Relaxed point defects in TlRb3Bi4Se8 (R-3m)

Each is one defect in a periodic cell, named by the atoms that it adds and removes. Nearby atoms may have rearranged, and its site needn't be the most stable one. Unless it was free, the lattice is the bulk crystal's, which may come from another functional.

One Bi vacancy (Bi15Rb12Se32Tl4, net moment 1 μB), relaxed in r2SCAN+rVV10:
63
Lattice="-8.535 -4.9277 7.8855 0 9.8554 7.8855 -17.07 9.8554 7.8855" pbc="T T T"
Se -4.242 2.373 2.269
Bi -6.31 1.076 3.944
Se -7.003 3.802 4.857
Se -2.259 3.686 5.543
Se -4.202 -0.007 5.656
Rb -6.435 5.993 7.737
Rb -8.387 2.45 7.834
Rb -4.275 9.773 7.819
Rb -10.613 -1.328 7.887
Tl -12.788 2.439 7.887
Rb -2.199 6.131 7.861
Rb -14.931 6.152 7.887
Rb -10.6 6.248 7.893
Tl -17.055 9.831 7.887
Se -14.673 1.409 9.834
Se -10.667 1.225 10.095
Se -6.427 8.564 10.118
Se -17.107 4.941 10.162
Se -8.524 4.896 10.192
Se -12.758 4.976 10.16
Se -19.197 8.623 10.162
Se -14.941 8.67 10.152
Se -10.597 8.727 10.231
Se -17.038 12.297 10.237
Se -12.725 12.329 10.295
Se -8.325 12.894 10.917
Bi -12.824 0.054 11.568
Bi -12.727 7.396 11.738
Bi -19.19 3.672 11.83
Bi -14.966 3.721 11.801
Bi -10.662 3.701 11.794
Bi -21.33 7.379 11.83
Bi -17.08 7.406 11.759
Bi -8.527 7.392 11.793
Bi -19.207 11.081 11.867
Bi -14.944 11.084 11.865
Bi -17.111 14.72 11.921
Bi -12.809 14.822 11.858
Bi -10.704 11.133 12.092
Se -12.849 2.402 13.364
Se -10.664 6.121 13.423
Se -19.208 6.223 13.436
Se -14.884 6.159 13.371
Se -8.572 2.491 13.508
Se -6.403 6.154 13.498
Se -17.047 9.83 13.468
Se -8.468 9.788 13.505
Se -15 13.537 13.5
Se -17.048 2.728 13.563
Se -12.796 9.85 13.564
Se -10.953 13.412 13.825
Tl -17.034 5.01 15.431
Rb -21.279 4.971 15.798
Rb -14.998 8.489 15.825
Rb -23.395 8.589 15.841
Rb -17.181 12.304 15.767
Rb -19.041 8.57 15.923
Tl -21.426 12.329 16.114
Se -19.443 11.201 17.982
Se -21.39 14.819 18.109
Se -23.495 11.042 18.174
Bi -23.478 13.568 19.786
Se -21.33 12.359 21.383
